Relaxed structures from a DFT study of the coincidence interface of Ru(0001) with Si-terminated 3C-SiC(111)

They can include metastable forms and reference structures, such as a clean host or a free molecule. Learned potentials proposed many of the starting structures, and made any amorphous part.

A slab (C36Ru47Si36), relaxed in r2SCAN with the first 18 atoms held:
119
Lattice="8.1126 4.6838 0 -8.1126 4.6838 0 0 0 29.3786" pbc="T T F"
Si 0 0 22.75
Si -2.704 1.561 22.75
Si 2.704 1.561 22.75
Si -5.408 3.123 22.75
Si 0 3.123 22.75
Si 5.408 3.123 22.75
Si -2.704 4.684 22.75
Si 2.704 4.684 22.75
Si 0 6.245 22.75
C 0.901 1.561 23.379
C -1.803 3.123 23.379
C 3.606 3.123 23.379
C -4.507 4.684 23.379
C 0.901 4.684 23.379
C 6.31 4.684 23.379
C -1.803 6.245 23.379
C 3.606 6.245 23.379
C 0.901 7.806 23.379
Ru -1.686 1.567 6.681
Ru 1.019 1.572 6.687
Ru -5.73 3.9 6.667
Ru -3.028 3.908 6.672
Ru -0.315 3.9 6.676
Ru 2.379 3.901 6.675
Ru 5.085 3.894 6.674
Ru -4.385 6.238 6.686
Ru -1.674 6.258 6.689
Ru 1.026 6.251 6.681
Ru 3.728 6.256 6.676
Ru -0.334 8.596 6.675
Ru -0.331 0.792 8.739
Ru -4.376 3.13 8.732
Ru -1.69 3.131 8.742
Ru 1.032 3.131 8.735
Ru 3.726 3.12 8.746
Ru -5.731 5.446 8.733
Ru -3.036 5.461 8.74
Ru -0.319 5.463 8.737
Ru 2.376 5.477 8.721
Ru 5.077 5.464 8.724
Ru -1.671 7.814 8.732
Ru 1.041 7.813 8.744
Ru 1.031 1.568 10.826
Ru 5.076 3.882 10.843
Ru -1.661 6.259 10.823
Ru 3.736 6.276 10.835
Ru -0.306 8.594 10.846
Ru -1.702 1.585 10.859
Ru -5.706 3.86 10.887
Ru -3.06 3.889 10.893
Ru -0.332 3.888 10.854
Ru 2.392 3.919 10.852
Ru -4.398 6.243 10.859
Ru 1.042 6.28 10.865
Ru -0.305 0.756 12.902
Ru 0.993 3.122 12.902
Ru -5.761 5.492 12.899
Ru -2.991 5.476 12.885
Ru -0.323 5.498 12.894
Ru 2.41 5.462 12.903
Ru 5.077 5.49 12.884
Ru -1.726 7.812 12.904
Ru -1.666 3.127 13.072
Ru 3.717 3.111 13.114
Ru 1.068 7.788 13.18
Si 2.675 7.804 15.126
Si -0.042 0.055 15.19
Si 0.071 3.12 15.175
Si -2.714 4.724 15.162
Si 2.677 4.724 15.171
Si -5.448 6.212 15.173
Si -0.043 6.188 15.19
Si 5.389 6.2 15.165
Si -2.633 7.801 15.179
C -1.793 3.119 15.709
C 3.61 3.122 15.712
C 0.86 7.806 15.733
C -4.517 4.657 15.794
C 3.593 6.275 15.813
C 0.903 1.562 15.886
C 0.908 4.682 15.874
C 6.3 4.688 15.88
C -1.81 6.236 15.886
Si 0.9 1.562 17.741
Si -1.798 3.122 17.675
Si 3.605 3.122 17.677
Si -4.514 4.673 17.695
Si 0.902 4.683 17.736
Si 6.304 4.686 17.738
Si -1.808 6.241 17.74
Si 3.597 6.258 17.703
Si 0.89 7.806 17.688
C -0.909 1.57 18.329
C -3.597 3.124 18.304
C 1.814 3.123 18.328
C -6.315 4.672 18.316
C -0.906 4.673 18.327
C 4.491 4.684 18.31
C -3.622 6.244 18.309
C 1.796 6.257 18.318
C -0.901 7.806 18.331
Si -0.907 1.568 20.228
Si -3.602 3.124 20.217
Si 1.809 3.123 20.229
Si -6.312 4.677 20.223
Si -0.906 4.678 20.228
Si 4.497 4.683 20.219
Si -3.616 6.247 20.219
Si 1.799 6.252 20.224
Si -0.9 7.807 20.23
C -0.002 0.003 20.817
C -5.405 3.123 20.815
C 0.002 3.123 20.82
C 5.404 3.123 20.811
C -2.709 4.686 20.814
C 2.7 4.689 20.818
C -5.413 6.241 20.818
C -0.003 6.243 20.818
C 5.403 6.244 20.814

A slab (C36Ru48Si36), relaxed in r2SCAN with the first 18 atoms held:
120
Lattice="8.1126 4.6838 0 -8.1126 4.6838 0 0 0 29.3786" pbc="T T F"
Si 0 0 22.75
Si -2.704 1.561 22.75
Si 2.704 1.561 22.75
Si -5.408 3.123 22.75
Si 0 3.123 22.75
Si 5.408 3.123 22.75
Si -2.704 4.684 22.75
Si 2.704 4.684 22.75
Si 0 6.245 22.75
C 0.901 1.561 23.379
C -1.803 3.123 23.379
C 3.606 3.123 23.379
C -4.507 4.684 23.379
C 0.901 4.684 23.379
C 6.31 4.684 23.379
C -1.803 6.245 23.379
C 3.606 6.245 23.379
C 0.901 7.806 23.379
Ru -1.809 1.613 6.609
Ru 0.9 1.616 6.618
Ru -5.857 3.953 6.609
Ru -3.155 3.961 6.609
Ru -0.449 3.953 6.609
Ru 2.253 3.961 6.609
Ru 4.959 3.953 6.609
Ru -4.513 6.297 6.609
Ru -1.804 6.299 6.618
Ru 0.896 6.297 6.609
Ru 3.604 6.299 6.618
Ru -0.451 8.645 6.609
Ru -0.457 0.838 8.67
Ru -4.5 3.18 8.669
Ru -1.804 3.175 8.679
Ru 0.908 3.18 8.669
Ru 3.605 3.175 8.679
Ru -5.86 5.509 8.669
Ru -3.162 5.522 8.67
Ru -0.452 5.509 8.669
Ru 2.247 5.522 8.67
Ru 4.956 5.509 8.669
Ru -1.796 7.864 8.669
Ru 0.9 7.859 8.679
Ru -1.813 1.619 10.798
Ru 0.901 1.615 10.775
Ru -5.86 3.941 10.8
Ru -0.452 3.941 10.8
Ru 4.957 3.941 10.8
Ru -3.142 3.964 10.799
Ru 2.266 3.964 10.799
Ru -4.517 6.303 10.798
Ru -1.803 6.299 10.775
Ru 0.891 6.303 10.798
Ru 3.606 6.299 10.775
Ru -0.438 8.647 10.799
Ru -0.426 0.807 12.865
Ru -4.539 3.162 12.862
Ru 0.869 3.162 12.862
Ru -5.85 5.548 12.859
Ru -3.13 5.491 12.865
Ru -0.441 5.548 12.859
Ru 2.278 5.491 12.865
Ru 4.967 5.548 12.859
Ru -1.835 7.846 12.862
Ru -1.801 3.172 13.008
Ru 3.608 3.172 13.008
Ru 0.903 7.856 13.008
Si -0.033 0.064 15.162
Si -5.356 3.131 15.164
Si 0.052 3.131 15.164
Si -2.737 4.748 15.162
Si 2.671 4.748 15.162
Si -5.443 6.21 15.166
Si -0.035 6.21 15.166
Si 5.374 6.21 15.166
Si -2.652 7.815 15.164
C -1.808 3.135 15.704
C 3.6 3.135 15.704
C 0.896 7.819 15.704
C 0.897 1.574 15.868
C -4.511 4.696 15.86
C 0.897 4.696 15.86
C 6.305 4.696 15.86
C -1.807 6.257 15.868
C 3.601 6.257 15.868
Si 0.898 1.572 17.728
Si -1.805 3.134 17.673
Si 3.603 3.134 17.673
Si -4.51 4.694 17.725
Si 0.899 4.694 17.725
Si 6.307 4.694 17.725
Si -1.806 6.256 17.728
Si 3.602 6.256 17.728
Si 0.899 7.818 17.673
C -0.91 1.58 18.321
C -3.598 3.133 18.322
C 1.81 3.133 18.322
C -6.317 4.685 18.322
C -0.909 4.685 18.322
C 4.5 4.685 18.322
C -3.614 6.264 18.321
C 1.794 6.264 18.321
C -0.894 7.817 18.322
Si -0.906 1.574 20.223
Si -3.6 3.13 20.223
Si 1.808 3.13 20.223
Si -6.314 4.685 20.223
Si -0.906 4.685 20.223
Si 4.503 4.685 20.223
Si -3.611 6.258 20.223
Si 1.798 6.258 20.223
Si -0.896 7.814 20.223
C -0.003 0.01 20.818
C -2.707 1.565 20.818
C 2.701 1.565 20.818
C -5.406 3.129 20.818
C 0.002 3.129 20.818
C 5.411 3.129 20.818
C -2.707 4.694 20.818
C 2.701 4.694 20.818
C -0.003 6.249 20.818

A slab (C36Ru48Si36), relaxed in r2SCAN with the first 18 atoms held:
120
Lattice="8.1126 4.6838 0 -8.1126 4.6838 0 0 0 29.3786" pbc="T T F"
Si 0.042 0.046 22.75
Si -2.663 1.608 22.75
Si 2.746 1.608 22.75
Si -5.367 3.169 22.75
Si 0.042 3.169 22.75
Si 5.45 3.169 22.75
Si -2.663 4.73 22.75
Si 2.746 4.73 22.75
Si 0.042 6.291 22.75
C 0.943 1.608 23.379
C -1.761 3.169 23.379
C 3.647 3.169 23.379
C -4.465 4.73 23.379
C 0.943 4.73 23.379
C 6.351 4.73 23.379
C -1.761 6.291 23.379
C 3.647 6.291 23.379
C 0.943 7.853 23.379
Ru -3.111 2.385 6.602
Ru -0.407 2.392 6.602
Ru 2.298 2.385 6.602
Ru -7.174 4.73 6.602
Ru -4.465 4.73 6.611
Ru -1.765 4.73 6.602
Ru 0.943 4.73 6.611
Ru 3.643 4.73 6.602
Ru 6.351 4.73 6.611
Ru -3.111 7.076 6.602
Ru -0.407 7.069 6.602
Ru 2.297 7.076 6.602
Ru -1.754 1.612 8.663
Ru 0.943 1.608 8.672
Ru -3.113 3.941 8.663
Ru 2.295 3.941 8.663
Ru -5.825 3.954 8.663
Ru -0.416 3.954 8.663
Ru 4.992 3.954 8.663
Ru -4.458 6.296 8.663
Ru -1.761 6.291 8.672
Ru 0.95 6.296 8.663
Ru 3.647 6.291 8.672
Ru -0.409 8.625 8.663
Ru -3.113 2.375 10.793
Ru -0.397 2.395 10.793
Ru 2.295 2.375 10.793
Ru -7.181 4.737 10.793
Ru -4.465 4.73 10.768
Ru -1.773 4.737 10.793
Ru 0.943 4.73 10.768
Ru 3.636 4.737 10.793
Ru 6.351 4.73 10.768
Ru -3.102 7.079 10.793
Ru -0.409 7.059 10.793
Ru 2.307 7.079 10.793
Ru -1.794 1.598 12.857
Ru -5.793 3.926 12.857
Ru -0.384 3.926 12.857
Ru 5.024 3.926 12.857
Ru -3.105 3.983 12.857
Ru 2.303 3.983 12.857
Ru -4.498 6.282 12.857
Ru 0.91 6.282 12.857
Ru -0.401 8.667 12.857
Ru 0.943 1.608 13.001
Ru -1.761 6.291 13.001
Ru 3.647 6.291 13.001
Si -2.605 1.605 15.161
Si -5.393 3.22 15.161
Si 0.015 3.22 15.161
Si 5.424 3.22 15.161
Si -8.102 4.682 15.161
Si -2.694 4.682 15.161
Si 2.714 4.682 15.161
Si -5.309 6.289 15.161
Si 0.099 6.289 15.161
C 0.943 1.608 15.701
C -1.761 6.291 15.701
C 3.647 6.291 15.701
C -1.761 3.169 15.857
C 3.647 3.169 15.857
C -4.465 4.73 15.866
C 0.943 4.73 15.866
C 6.351 4.73 15.866
C 0.943 7.853 15.857
Si 0.943 1.608 17.671
Si -1.761 3.169 17.723
Si 3.647 3.169 17.723
Si -4.465 4.73 17.726
Si 0.943 4.73 17.726
Si 6.351 4.73 17.726
Si -1.761 6.291 17.671
Si 3.647 6.291 17.671
Si 0.943 7.853 17.723
C -0.85 1.608 18.32
C -3.568 3.16 18.32
C 1.84 3.16 18.32
C -6.274 4.739 18.32
C -0.865 4.739 18.32
C 4.543 4.739 18.32
C -3.554 6.292 18.32
C 1.855 6.292 18.32
C -0.864 7.844 18.32
Si -0.853 1.608 20.222
Si -3.567 3.163 20.222
Si 1.841 3.163 20.222
Si -6.272 4.736 20.222
Si -0.863 4.736 20.222
Si 4.545 4.736 20.222
Si -3.557 6.292 20.222
Si 1.851 6.292 20.222
Si -0.863 7.847 20.222
C 0.04 0.043 20.817
C -2.659 1.607 20.817
C 2.749 1.607 20.817
C -5.368 3.172 20.817
C 0.04 3.172 20.817
C 5.448 3.172 20.817
C -2.665 4.727 20.817
C 2.744 4.727 20.817
C 0.045 6.291 20.817

A slab (C36Ru49Si36), relaxed in r2SCAN with the first 18 atoms held:
121
Lattice="8.1126 4.6838 0 -8.1126 4.6838 0 0 0 29.3786" pbc="T T F"
Si 0 0 22.75
Si -2.704 1.561 22.75
Si 2.704 1.561 22.75
Si -5.408 3.123 22.75
Si 0 3.123 22.75
Si 5.408 3.123 22.75
Si -2.704 4.684 22.75
Si 2.704 4.684 22.75
Si 0 6.245 22.75
C 0.901 1.561 23.379
C -1.803 3.123 23.379
C 3.606 3.123 23.379
C -4.507 4.684 23.379
C 0.901 4.684 23.379
C 6.31 4.684 23.379
C -1.803 6.245 23.379
C 3.606 6.245 23.379
C 0.901 7.806 23.379
Ru -1.673 1.309 6.481
Ru 1.038 1.311 6.477
Ru -5.716 3.654 6.468
Ru -3.021 3.655 6.479
Ru -0.31 3.653 6.478
Ru 2.39 3.656 6.48
Ru 5.094 3.653 6.48
Ru -4.379 6 6.478
Ru -1.665 5.989 6.47
Ru 1.042 5.989 6.478
Ru 3.745 5.992 6.478
Ru -0.319 8.339 6.473
Ru -0.311 0.53 8.529
Ru -4.379 2.864 8.529
Ru -1.67 2.88 8.532
Ru 1.048 2.875 8.527
Ru -5.716 5.21 8.533
Ru -3.027 5.232 8.532
Ru -0.311 5.218 8.539
Ru 2.389 5.218 8.544
Ru 5.08 5.205 8.541
Ru 1.04 7.55 8.532
Ru -1.677 7.554 8.522
Ru 3.74 2.88 8.552
Ru -1.675 1.302 10.633
Ru 1.067 1.312 10.645
Ru -3.061 3.685 10.611
Ru -0.293 3.669 10.635
Ru -1.663 6.003 10.645
Ru -0.321 8.292 10.623
Ru -5.734 3.652 10.652
Ru 2.39 3.666 10.682
Ru 5.105 3.652 10.707
Ru -4.389 6.011 10.687
Ru 1.041 6.003 10.681
Ru 3.748 5.998 10.696
Ru -1.691 2.969 12.612
Ru -0.205 0.433 12.664
Ru -2.998 5.2 12.734
Ru -4.381 2.902 12.845
Ru 0.97 2.864 12.772
Ru 2.418 5.186 12.762
Ru -5.714 5.267 12.787
Ru 5.143 5.264 12.792
Ru -1.705 7.559 12.787
Ru 1.026 7.574 12.803
Ru 3.732 2.892 12.855
Ru -0.321 5.264 12.853
Ru -0.936 1.6 14.621
Si -3.151 2.03 14.843
Si -0.178 3.727 14.838
Si 2.611 1.541 15.119
Si -5.363 3.14 15.119
Si 5.469 3.187 15.114
Si 2.668 4.743 15.146
Si -2.801 4.848 15.137
Si -0.045 6.211 15.126
Si 0.131 9.137 15.31
C 3.589 3.144 15.68
C -1.909 3.299 15.773
C -4.56 4.729 15.84
C -1.822 6.31 15.844
C 0.989 7.649 15.779
C 0.886 1.384 15.86
C 6.464 4.601 15.859
C 0.919 4.732 15.891
C 3.548 6.252 15.894
Si 0.875 1.548 17.702
Si 3.603 3.121 17.655
Si -1.823 3.15 17.675
Si -4.527 4.695 17.715
Si 0.893 4.673 17.737
Si 6.328 4.697 17.7
Si 3.613 6.244 17.738
Si -1.808 6.266 17.717
Si 0.922 7.765 17.735
C -0.92 1.587 18.313
C -3.613 3.134 18.327
C 1.805 3.107 18.304
C -6.322 4.668 18.336
C -0.912 4.693 18.327
C 4.514 4.671 18.304
C -3.616 6.257 18.314
C -0.886 7.807 18.336
C 1.811 6.224 18.36
Si -0.909 1.57 20.214
Si -3.607 3.126 20.224
Si 1.807 3.115 20.213
Si -6.316 4.677 20.23
Si -0.907 4.685 20.223
Si 4.508 4.674 20.213
Si 1.804 6.238 20.244
Si -3.611 6.251 20.217
Si -0.896 7.806 20.23
C -0.006 0.007 20.821
C 0.001 3.125 20.814
C -2.709 4.689 20.819
C 2.708 4.674 20.82
C -5.411 6.24 20.819
C 0 6.242 20.829
C 5.403 6.243 20.814
C -2.702 7.804 20.818
C 2.704 7.803 20.828

A slab (C36Ru47Si36), relaxed in r2SCAN with the first 18 atoms held:
119
Lattice="8.1126 4.6838 0 -8.1126 4.6838 0 0 0 29.3786" pbc="T T F"
Si 0 0 22.75
Si -2.704 1.561 22.75
Si 2.704 1.561 22.75
Si -5.408 3.123 22.75
Si 0 3.123 22.75
Si 5.408 3.123 22.75
Si -2.704 4.684 22.75
Si 2.704 4.684 22.75
Si 0 6.245 22.75
C 0.901 1.561 23.379
C -1.803 3.123 23.379
C 3.606 3.123 23.379
C -4.507 4.684 23.379
C 0.901 4.684 23.379
C 6.31 4.684 23.379
C -1.803 6.245 23.379
C 3.606 6.245 23.379
C 0.901 7.806 23.379
Ru -1.861 1.48 6.674
Ru 0.864 1.475 6.677
Ru -5.904 3.816 6.673
Ru -3.208 3.826 6.686
Ru -0.501 3.82 6.675
Ru 2.211 3.817 6.682
Ru 4.921 3.822 6.676
Ru -4.561 6.16 6.667
Ru -1.838 6.163 6.688
Ru 0.845 6.154 6.676
Ru 3.567 6.152 6.69
Ru -0.49 8.508 6.682
Ru -0.497 0.702 8.724
Ru -4.556 3.047 8.739
Ru -1.851 3.043 8.747
Ru 0.865 3.035 8.722
Ru 3.555 3.023 8.745
Ru -5.905 5.372 8.733
Ru -3.221 5.387 8.734
Ru -0.495 5.371 8.735
Ru 2.2 5.375 8.737
Ru 4.912 5.371 8.733
Ru -1.839 7.722 8.739
Ru 0.866 7.729 8.742
Ru -1.866 1.492 10.844
Ru 0.877 1.457 10.836
Ru 4.903 3.798 10.848
Ru 3.56 6.142 10.823
Ru -1.848 6.154 10.825
Ru -3.197 3.834 10.86
Ru -0.494 3.8 10.853
Ru 2.227 3.788 10.866
Ru -5.907 3.852 10.895
Ru -4.607 6.157 10.887
Ru 0.843 6.173 10.854
Ru -0.467 8.513 10.861
Ru -0.475 0.688 12.885
Ru -4.568 2.997 12.885
Ru 0.833 3.011 12.902
Ru -3.167 5.389 12.9
Ru -0.484 5.409 12.901
Ru 2.231 5.36 12.895
Ru 4.936 5.418 12.903
Ru -1.884 7.715 12.902
Ru -1.856 3.055 13.119
Ru 0.849 7.708 13.07
Ru 3.518 3.008 13.185
Si 2.721 1.593 15.124
Si -0.026 0.041 15.164
Si -5.365 3.113 15.161
Si 0.053 3.128 15.17
Si -2.71 4.738 15.171
Si 2.679 4.754 15.189
Si -0.034 6.188 15.175
Si 5.372 6.189 15.179
Si -2.631 7.817 15.19
C -1.802 3.122 15.71
C 3.63 3.162 15.731
C 0.897 7.802 15.71
C 0.938 1.56 15.812
C -4.521 4.71 15.792
C 0.9 4.682 15.874
C 6.322 4.693 15.88
C -1.8 6.246 15.885
C 3.605 6.26 15.885
Si 0.919 1.565 17.702
Si -1.8 3.127 17.676
Si 3.613 3.136 17.687
Si -4.511 4.699 17.694
Si 0.903 4.687 17.735
Si 6.317 4.691 17.737
Si -1.799 6.249 17.74
Si 3.607 6.255 17.739
Si 0.9 7.806 17.674
C -0.891 1.578 18.309
C -3.596 3.14 18.308
C 1.819 3.125 18.317
C -6.31 4.678 18.304
C -0.904 4.677 18.327
C 4.508 4.686 18.33
C -3.612 6.258 18.315
C 1.798 6.257 18.327
C -0.888 7.811 18.328
Si -0.896 1.573 20.219
Si -3.598 3.133 20.218
Si 1.812 3.124 20.223
Si -6.309 4.682 20.217
Si -0.903 4.68 20.229
Si 4.507 4.684 20.23
Si -3.609 6.253 20.222
Si 1.8 6.254 20.228
Si -0.892 7.81 20.228
C 0.003 0.007 20.813
C -2.701 1.567 20.81
C 2.704 1.56 20.815
C -5.403 3.127 20.813
C 0.007 3.126 20.817
C 5.413 3.125 20.817
C -2.705 4.692 20.817
C 2.704 4.69 20.817
C -0.001 6.245 20.819

A slab (C36Ru48Si36), relaxed in r2SCAN with the first 18 atoms held:
120
Lattice="8.1126 4.6838 0 -8.1126 4.6838 0 0 0 29.3786" pbc="T T F"
Si 2.694 1.564 22.75
Si -0.011 3.125 22.75
Si 5.398 3.125 22.75
Si -2.715 4.687 22.75
Si 2.694 4.687 22.75
Si 8.102 4.687 22.75
Si -0.011 6.248 22.75
Si 5.398 6.248 22.75
Si 2.694 7.809 22.75
C 0.891 1.564 23.379
C -1.813 3.125 23.379
C 3.595 3.125 23.379
C -4.518 4.687 23.379
C 0.891 4.687 23.379
C 6.299 4.687 23.379
C -1.813 6.248 23.379
C 3.595 6.248 23.379
C 0.891 7.809 23.379
Ru -0.458 0.78 6.609
Ru -4.522 3.124 6.609
Ru -1.813 3.125 6.619
Ru 0.886 3.124 6.609
Ru 3.595 3.125 6.619
Ru -5.868 5.472 6.609
Ru -3.162 5.464 6.609
Ru -0.46 5.472 6.609
Ru 2.246 5.464 6.609
Ru 4.948 5.472 6.609
Ru -1.818 7.808 6.609
Ru 0.891 7.809 6.619
Ru -3.173 2.349 8.67
Ru -0.461 2.336 8.67
Ru 2.236 2.349 8.67
Ru -7.214 4.691 8.67
Ru -4.518 4.687 8.679
Ru -1.806 4.691 8.67
Ru 0.891 4.687 8.679
Ru 3.602 4.691 8.67
Ru 6.299 4.687 8.679
Ru -3.166 7.02 8.67
Ru -0.468 7.033 8.67
Ru 2.243 7.02 8.67
Ru -0.462 0.77 10.799
Ru -4.529 3.132 10.799
Ru -1.813 3.125 10.774
Ru 0.879 3.132 10.799
Ru 3.595 3.125 10.774
Ru -5.858 5.474 10.799
Ru -3.166 5.454 10.799
Ru -0.449 5.474 10.799
Ru 2.243 5.454 10.799
Ru 4.959 5.474 10.799
Ru -1.825 7.816 10.799
Ru 0.891 7.809 10.774
Ru -3.141 2.321 12.861
Ru 2.268 2.321 12.861
Ru -0.453 2.378 12.861
Ru -7.255 4.677 12.861
Ru -1.846 4.677 12.861
Ru 3.562 4.677 12.861
Ru -0.436 7.005 12.861
Ru -3.157 7.062 12.861
Ru 2.251 7.062 12.861
Ru -4.518 4.687 13.01
Ru 0.891 4.687 13.01
Ru 6.299 4.687 13.01
Si -2.741 1.616 15.164
Si 2.667 1.616 15.164
Si -0.042 3.076 15.164
Si -8.065 4.684 15.164
Si -2.657 4.684 15.164
Si 2.752 4.684 15.164
Si -0.037 6.3 15.164
Si -2.746 7.76 15.164
Si 2.662 7.76 15.164
C -4.518 4.687 15.702
C 0.891 4.687 15.702
C 6.299 4.687 15.702
C 0.891 1.564 15.859
C -1.813 3.125 15.868
C 3.595 3.125 15.868
C -1.813 6.248 15.859
C 3.595 6.248 15.859
C 0.891 7.809 15.868
Si 0.891 1.564 17.725
Si -1.813 3.125 17.728
Si 3.595 3.125 17.728
Si -4.518 4.687 17.672
Si 0.891 4.687 17.672
Si 6.299 4.687 17.672
Si -1.813 6.248 17.725
Si 3.595 6.248 17.725
Si 0.891 7.809 17.728
C -0.917 1.555 18.321
C -3.622 3.134 18.321
C 1.786 3.134 18.321
C -6.31 4.687 18.321
C -0.902 4.687 18.321
C 4.507 4.687 18.321
C -3.621 6.239 18.321
C 1.788 6.239 18.321
C -0.918 7.818 18.321
Si -0.915 1.558 20.223
Si -3.62 3.131 20.223
Si 1.789 3.131 20.223
Si -6.314 4.687 20.223
Si -0.905 4.687 20.223
Si 4.503 4.687 20.223
Si -3.619 6.242 20.223
Si 1.789 6.242 20.223
Si -0.916 7.815 20.223
C 2.692 1.567 20.817
C -0.013 3.122 20.817
C 5.396 3.122 20.817
C -2.711 4.686 20.817
C 2.697 4.686 20.817
C 8.106 4.686 20.817
C -0.012 6.251 20.817
C 5.396 6.251 20.817
C 2.692 7.806 20.817

A periodic cell (C36Ru83Si36), relaxed in r2SCAN with the first 30 atoms held:
155
Lattice="8.1126 4.6838 0 -8.1126 4.6838 0 0 0 25.0647" pbc="T T T"
Ru -1.767 1.611 0.905
Ru -5.817 3.943 0.905
Ru -0.408 3.943 0.905
Ru 5 3.943 0.905
Ru -3.108 3.953 0.905
Ru 2.301 3.953 0.905
Ru -4.471 6.294 0.905
Ru 0.937 6.294 0.905
Ru -0.404 8.637 0.905
Ru 0.943 1.608 0.958
Ru -1.761 6.291 0.958
Ru 3.647 6.291 0.958
Si 0.049 0.054 23.456
Si -2.673 1.611 23.456
Si 2.736 1.611 23.456
Si -5.364 3.159 23.456
Si 0.044 3.159 23.456
Si 5.452 3.159 23.456
Si -2.655 4.737 23.456
Si 2.754 4.737 23.456
Si 0.032 6.295 23.456
C 0.943 1.608 23.93
C -1.761 6.291 23.93
C 3.647 6.291 23.93
C -1.761 3.169 24.106
C 3.647 3.169 24.106
C -4.465 4.73 24.141
C 0.943 4.73 24.141
C 6.351 4.73 24.141
C 0.943 7.853 24.106
Ru -3.107 2.401 2.994
Ru -0.422 2.398 2.995
Ru 2.302 2.4 2.996
Ru -7.17 4.723 2.991
Ru -4.47 4.734 2.993
Ru -1.762 4.724 2.994
Ru 0.941 4.734 2.996
Ru 3.647 4.723 2.994
Ru 6.349 4.735 2.997
Ru -3.126 7.081 2.994
Ru -0.402 7.084 2.995
Ru 2.283 7.081 2.99
Ru -1.768 1.617 5.125
Ru 0.94 1.617 5.136
Ru -5.821 3.959 5.137
Ru -3.118 3.96 5.119
Ru -0.412 3.96 5.123
Ru 2.291 3.959 5.126
Ru 4.996 3.96 5.122
Ru -4.47 6.3 5.121
Ru -1.763 6.303 5.139
Ru 0.938 6.302 5.119
Ru 3.643 6.304 5.138
Ru -0.413 8.644 5.121
Ru -3.12 2.405 7.284
Ru -0.419 2.409 7.269
Ru 2.29 2.404 7.285
Ru -7.179 4.743 7.268
Ru -4.475 4.747 7.286
Ru -1.768 4.743 7.27
Ru 0.933 4.745 7.29
Ru 3.639 4.743 7.267
Ru 6.341 4.747 7.292
Ru -3.122 7.092 7.268
Ru -0.414 7.088 7.288
Ru 2.284 7.09 7.267
Ru -1.771 1.64 9.428
Ru 0.93 1.617 9.427
Ru -5.838 3.971 9.428
Ru -3.128 3.966 9.416
Ru -0.427 3.971 9.424
Ru 2.285 3.963 9.429
Ru 4.977 3.976 9.421
Ru -4.47 6.315 9.419
Ru -1.77 6.312 9.432
Ru 0.946 6.326 9.425
Ru 3.624 6.321 9.431
Ru -0.412 8.656 9.428
Ru -0.409 2.415 11.54
Ru -4.507 4.747 11.529
Ru -1.785 4.769 11.538
Ru 0.927 4.757 11.518
Ru 3.624 4.779 11.537
Ru 6.322 4.766 11.515
Ru -3.105 7.102 11.534
Ru -0.415 7.093 11.548
Ru -3.167 2.413 11.558
Ru 2.272 2.39 11.551
Ru -7.149 4.746 11.579
Ru 2.303 7.141 11.566
Ru -1.812 1.634 13.581
Ru -0.403 3.95 13.581
Ru 5.005 3.939 13.585
Ru -3.131 4.023 13.584
Ru 2.295 4.023 13.587
Ru -4.503 6.313 13.574
Ru 0.909 6.292 13.584
Ru -0.442 8.706 13.568
Ru 0.918 1.651 13.74
Ru -1.762 6.329 13.776
Ru 3.619 6.383 13.884
Si -5.336 3.123 15.828
Si -2.576 1.58 15.888
Si 0.021 3.213 15.878
Si 5.432 3.213 15.881
Si 2.723 4.647 15.89
Si -8.093 4.684 15.86
Si -2.68 4.668 15.867
Si -5.305 6.278 15.864
Si 0.101 6.254 15.868
C 0.951 1.6 16.416
C 3.681 6.235 16.437
C -1.754 6.276 16.418
C -4.476 4.685 16.524
C 0.982 7.837 16.497
C 3.659 3.141 16.585
C -1.753 3.159 16.579
C 0.951 4.715 16.595
C 6.374 4.709 16.594
Si 0.949 1.599 18.377
Si -1.753 3.158 18.441
Si 3.655 3.151 18.443
Si -4.466 4.704 18.412
Si 0.95 4.717 18.449
Si 6.366 4.716 18.447
Si -1.753 6.277 18.378
Si 3.662 6.268 18.389
Si 0.963 7.84 18.401
C -0.837 1.598 19.042
C -3.565 3.142 19.032
C 1.846 3.144 19.043
C -6.27 4.728 19.021
C -0.861 4.731 19.043
C 4.553 4.723 19.045
C -3.546 6.267 19.025
C 1.869 6.283 19.03
C -0.845 7.824 19.024
Si -0.844 1.602 20.935
Si -3.565 3.153 20.931
Si 1.844 3.152 20.936
Si -6.269 4.729 20.925
Si -0.861 4.731 20.936
Si 4.55 4.728 20.937
Si -3.551 6.278 20.927
Si 1.859 6.287 20.93
Si -0.853 7.834 20.926
C 0.036 0.024 21.547
C -5.37 3.18 21.548
C 5.45 3.174 21.544
C 2.739 4.709 21.55
C -5.344 6.28 21.547
C -2.64 1.599 21.55
C 0.038 3.18 21.552
C -2.671 4.707 21.551
C 0.066 6.282 21.55
